Relaxed point defects in CdSiSb2 (I-42d)

Each is one defect in a periodic cell, named by the atoms that it adds and removes. Nearby atoms may have rearranged, and its site needn't be the most stable one. Unless it was free, the lattice is the bulk crystal's, which may come from another functional.

Cd in place of one Sb atom (Cd13Sb23Si12, charge +1), relaxed in r2SCAN:
48
Lattice="-9.5225 3.1742 -6.0201 -3.1742 9.5225 6.0201 3.1742 9.5225 -6.0201" pbc="T T T"
Cd -6.279 9.615 -9.107
Si -3.3 12.536 -8.876
Cd -6.512 15.917 -8.946
Sb -7.949 7.893 -7.673
Sb -7.896 13.995 -7.512
Sb -4.755 11.113 -7.328
Si -6.495 6.432 -6.162
Si -6.331 12.636 -5.957
Si -0.019 12.695 -5.976
Cd -9.462 15.856 -6.032
Cd -3.088 9.373 -5.879
Cd -7.429 4.7 -4.54
Sb -5.032 7.854 -4.525
Sb 1.374 7.942 -4.521
Sb -7.798 11.11 -4.47
Sb -1.412 11.109 -4.459
Sb -4.93 14.29 -4.519
Sb -7.733 17.46 -4.525
Cd -3.221 6.307 -3.035
Si -6.345 9.518 -3.042
Si -0.034 9.494 -3.005
Cd -3.202 12.713 -2.981
Cd -9.515 12.77 -3.009
Si -6.331 15.886 -3.024
Sb -1.559 1.876 -1.513
Sb -4.77 4.48 -1.539
Sb -7.885 8.073 -1.533
Sb -1.654 8.107 -1.528
Sb -4.811 10.948 -1.483
Sb -11.031 10.972 -1.458
Sb -1.528 14.449 -1.521
Sb -7.964 14.544 -1.51
Sb -4.708 17.284 -1.525
Cd 0.016 6.4 -0.058
Cd -0.153 19.006 -0.109
Cd -6.288 6.292 -0.02
Si -9.482 9.493 0.002
Si -3.196 9.548 -0.019
Cd -6.423 12.735 -0.007
Si -3.14 15.848 -0.048
Sb -4.6 14.308 1.447
Sb -1.755 4.815 1.452
Sb -4.564 7.938 1.496
Sb -1.768 11.129 1.479
Sb -8.144 11.134 1.551
Si -3.165 12.764 2.936
Si -3.135 6.4 3.04
Cd -6.286 9.55 3.014

Cd in place of one Sb atom (Cd13Sb23Si12, charge -3), relaxed in r2SCAN:
48
Lattice="-9.5225 3.1742 -6.0201 -3.1742 9.5225 6.0201 3.1742 9.5225 -6.0201" pbc="T T T"
Cd -6.4 13.127 -11.56
Cd -6.319 9.55 -9.135
Si -3.17 12.585 -9.08
Sb -7.921 7.834 -7.605
Sb -4.748 11.216 -7.514
Sb -7.931 14.066 -7.544
Si -6.359 6.401 -6.116
Cd -9.545 9.466 -5.959
Cd -3.118 9.538 -5.98
Si -6.361 12.649 -6.037
Cd -9.506 15.876 -6.046
Sb -4.903 7.934 -4.574
Sb 1.374 7.942 -4.577
Sb -4.871 14.26 -4.606
Sb -7.691 17.466 -4.58
Cd -7.352 4.764 -4.538
Sb -7.776 11.1 -4.462
Sb -1.336 11.104 -4.516
Cd -9.471 6.011 -3.402
Si -6.264 15.855 -3.108
Cd -3.24 6.267 -3.018
Si -6.362 9.432 -3.044
Si -0.023 9.449 -2.993
Cd -3.148 12.679 -3.027
Cd -9.551 12.678 -2.86
Sb -8.098 8.008 -1.697
Sb -7.891 14.563 -1.56
Sb -1.531 1.725 -1.538
Sb -4.8 4.455 -1.532
Sb -1.633 8.054 -1.497
Sb -4.8 10.904 -1.521
Sb -1.556 14.496 -1.548
Sb -4.73 17.271 -1.529
Sb -11.24 11.193 -1.167
Cd -6.366 6.371 -0.199
Si -3.119 3.178 -0.056
Si -9.487 9.601 -0.053
Si -3.193 9.512 -0.017
Cd -6.453 12.664 0.001
Si -3.195 15.83 -0.022
Sb -4.534 7.819 1.421
Sb -1.737 11.084 1.493
Sb -4.601 14.225 1.476
Sb -1.788 4.71 1.572
Sb -8.031 10.967 1.594
Cd -6.187 9.399 2.99
Si -3.152 12.686 2.98
Si -3.044 6.426 3.057

Cd in place of one Si atom (Cd13Sb24Si11, charge -2), relaxed in r2SCAN:
48
Lattice="-9.5225 3.1742 -6.0201 -3.1742 9.5225 6.0201 3.1742 9.5225 -6.0201" pbc="T T T"
Cd -6.378 12.694 -11.959
Cd -6.299 9.507 -9.091
Cd -6.421 15.877 -9.067
Sb -4.686 11.251 -7.687
Sb -8.059 14.152 -7.635
Sb -7.922 7.77 -7.531
Cd -3.253 9.546 -6.078
Cd -6.363 12.683 -6.057
Si -6.35 6.334 -6.037
Cd -9.514 9.526 -5.985
Si -0.05 12.694 -6.044
Cd -9.505 15.847 -6.039
Si -6.326 19.004 -6.029
Cd -3.154 15.817 -5.892
Sb -1.529 11.146 -4.569
Sb -7.729 4.752 -4.496
Sb -4.968 7.939 -4.52
Sb -7.715 17.405 -4.532
Sb 1.345 7.962 -4.45
Sb -7.803 11.005 -4.41
Sb -4.905 14.315 -4.391
Si -6.28 3.097 -3.098
Si -0.106 9.613 -3.066
Cd -3.191 6.368 -3.002
Si -6.42 9.439 -2.971
Cd -9.527 12.636 -2.976
Si -6.269 15.911 -2.982
Si 0.007 15.871 -2.993
Cd -3.176 19.047 -3.004
Cd -3.14 12.774 -2.943
Sb -4.736 10.872 -1.55
Sb -1.586 1.772 -1.487
Sb -4.787 4.574 -1.531
Sb -1.576 8.123 -1.508
Sb -7.924 14.492 -1.542
Sb -7.937 7.993 -1.448
Sb -11.129 10.919 -1.431
Sb -1.553 14.503 -1.423
Sb -4.756 17.325 -1.43
Cd -6.28 12.715 -0.101
Si -3.163 9.519 -0.001
Si -3.174 15.903 0.016
Sb -8.02 11.102 1.4
Sb -1.819 4.782 1.454
Sb -4.555 7.946 1.531
Sb -1.751 11.104 1.526
Sb -4.582 14.289 1.508
Si -3.168 12.695 3.007

Cd in place of one Si atom (Cd13Sb24Si11, charge -1, atomic moments summing to 0.5 μB), relaxed in r2SCAN:
48
Lattice="-9.5225 3.1742 -6.0201 -3.1742 9.5225 6.0201 3.1742 9.5225 -6.0201" pbc="T T T"
Cd -6.372 12.703 -11.976
Cd -6.344 9.472 -9.121
Sb -4.729 11.252 -7.743
Sb -8.022 14.164 -7.689
Sb -7.928 7.765 -7.524
Cd -3.28 9.581 -6.072
Si -6.338 6.34 -6.04
Cd -9.519 9.518 -5.986
Cd -6.351 12.692 -6.008
Si -0.043 12.69 -6.042
Cd -9.497 15.822 -6.018
Si -6.323 19.007 -6.016
Cd -3.137 15.831 -5.906
Sb -1.524 11.152 -4.564
Sb -7.721 4.755 -4.518
Sb -4.963 7.95 -4.523
Sb 1.354 7.963 -4.477
Sb -7.702 17.391 -4.531
Sb -7.81 11 -4.418
Sb -4.899 14.361 -4.393
Si -6.279 3.115 -3.101
Cd -9.554 6.379 -3.086
Si -0.103 9.585 -3.063
Cd -3.193 6.368 -3.007
Si -6.415 9.442 -2.963
Cd -9.528 12.623 -2.97
Si 0.002 15.862 -2.97
Cd -3.157 12.758 -2.947
Si -6.28 15.92 -2.941
Sb -1.584 1.77 -1.492
Sb -4.783 4.579 -1.527
Sb -1.584 8.117 -1.503
Sb -4.736 10.868 -1.545
Sb -7.926 14.478 -1.535
Sb -7.935 8 -1.448
Sb -11.126 10.911 -1.422
Sb -1.576 14.483 -1.425
Sb -4.752 17.348 -1.422
Cd -6.281 12.708 -0.095
Si -3.159 9.517 0.012
Si -3.191 15.897 0.032
Sb -8.018 11.1 1.41
Sb -1.828 4.79 1.457
Sb -4.552 7.94 1.537
Sb -1.748 11.095 1.537
Sb -4.591 14.28 1.516
Cd -6.342 9.528 3.013
Si -3.167 12.696 3.011

Sb in place of one Si atom (Cd24Sb49Si23, charge +1), relaxed in r2SCAN:
96
Lattice="-9.5225 -9.5225 -6.0201 9.5225 -9.5225 -6.0201 6.3483 -6.3483 12.0402" pbc="T T T"
Sb 1.788 -17.468 -10.57
Cd 0.058 -15.822 -9.106
Sb 1.703 -20.587 -7.696
Sb -4.772 -14.097 -7.536
Sb 1.594 -14.101 -7.524
Cd 3.213 -15.837 -6.039
Si -6.351 -12.691 -6.034
Si 0 -12.705 -6.021
Si 6.35 -12.699 -6.036
Cd 3.16 -9.566 -6.017
Sb -4.908 -11.122 -4.554
Sb 7.742 -11.094 -4.55
Sb 4.953 -20.631 -4.516
Sb -1.404 -14.291 -4.521
Sb 4.959 -14.265 -4.508
Sb 1.394 -11.132 -4.503
Sb -1.404 -7.942 -4.506
Sb 4.907 -7.931 -4.543
Sb 1.538 -17.35 -4.349
Cd 9.465 -12.758 -3.098
Si -6.291 -9.511 -3.065
Si 6.294 -9.539 -3.058
Si 6.349 -15.868 -3.008
Si -0.012 -15.817 -2.95
Cd -3.168 -12.703 -3.006
Cd 3.177 -12.698 -3
Si -0.003 -9.534 -3.005
Cd -3.18 -6.353 -3.012
Cd 3.159 -6.35 -3.004
Cd 3.233 -19.104 -2.923
Sb 7.823 -7.99 -1.67
Sb 4.761 -23.624 -1.51
Sb -1.569 -17.268 -1.472
Sb 4.781 -17.26 -1.479
Sb 7.94 -14.476 -1.505
Sb 1.593 -14.436 -1.467
Sb -1.586 -10.934 -1.5
Sb 4.768 -10.931 -1.493
Sb -4.762 -8.124 -1.503
Sb 1.586 -8.133 -1.513
Sb -1.586 -4.586 -1.511
Cd 6.374 -19.048 0.003
Si 3.164 -15.879 0.015
Si 9.529 -15.877 0.002
Cd -6.306 -12.729 0.024
Cd -0.007 -12.676 0.036
Cd 6.318 -12.746 -0.014
Si -3.171 -9.523 -0.001
Si 3.171 -9.527 0.001
Sb 9.527 -9.526 -0.001
Cd -0.006 -6.367 -0.015
Cd 6.307 -6.321 0.026
Sb 4.567 -20.62 1.481
Sb 1.768 -17.463 1.516
Sb 8.127 -17.456 1.511
Sb -1.774 -14.285 1.511
Sb 4.562 -14.301 1.518
Sb 10.926 -14.284 1.5
Sb 1.778 -11.099 1.519
Sb -1.775 -7.936 1.504
Sb 4.568 -7.939 1.506
Sb 1.786 -4.784 1.472
Sb 7.985 -11.218 1.672
Si 3.176 -19.049 3.014
Si 9.527 -19.049 3.012
Cd -0.003 -15.871 3.013
Cd 6.344 -15.884 3.007
Cd 12.697 -15.873 3.011
Si -3.174 -12.698 3.014
Si 3.171 -12.698 3.016
Cd -0.004 -9.517 3.01
Si 3.174 -6.348 3.016
Si 9.531 -12.755 3.068
Cd 6.289 -9.467 3.098
Sb 4.769 -17.657 4.505
Sb 11.111 -17.647 4.504
Sb 1.591 -14.105 4.51
Sb 7.917 -14.136 4.546
Sb -1.585 -11.293 4.503
Sb 4.742 -11.312 4.54
Sb 11.094 -11.309 4.541
Sb 1.589 -7.755 4.513
Sb 4.778 -4.959 4.507
Cd -3.166 -15.871 5.996
Cd 3.203 -15.864 5.995
Si 0.008 -12.691 6.003
Si 6.344 -12.703 6.036
Si 12.699 -12.71 6.021
Cd 3.165 -9.518 6.032
Cd 9.521 -9.531 6.049
Si 6.349 -6.349 6.035
Sb 1.399 -11.115 7.524
Sb 7.741 -11.113 7.531
Sb 4.942 -7.936 7.524
Si 6.34 -9.524 9.032
Sb 7.931 -8.124 10.521
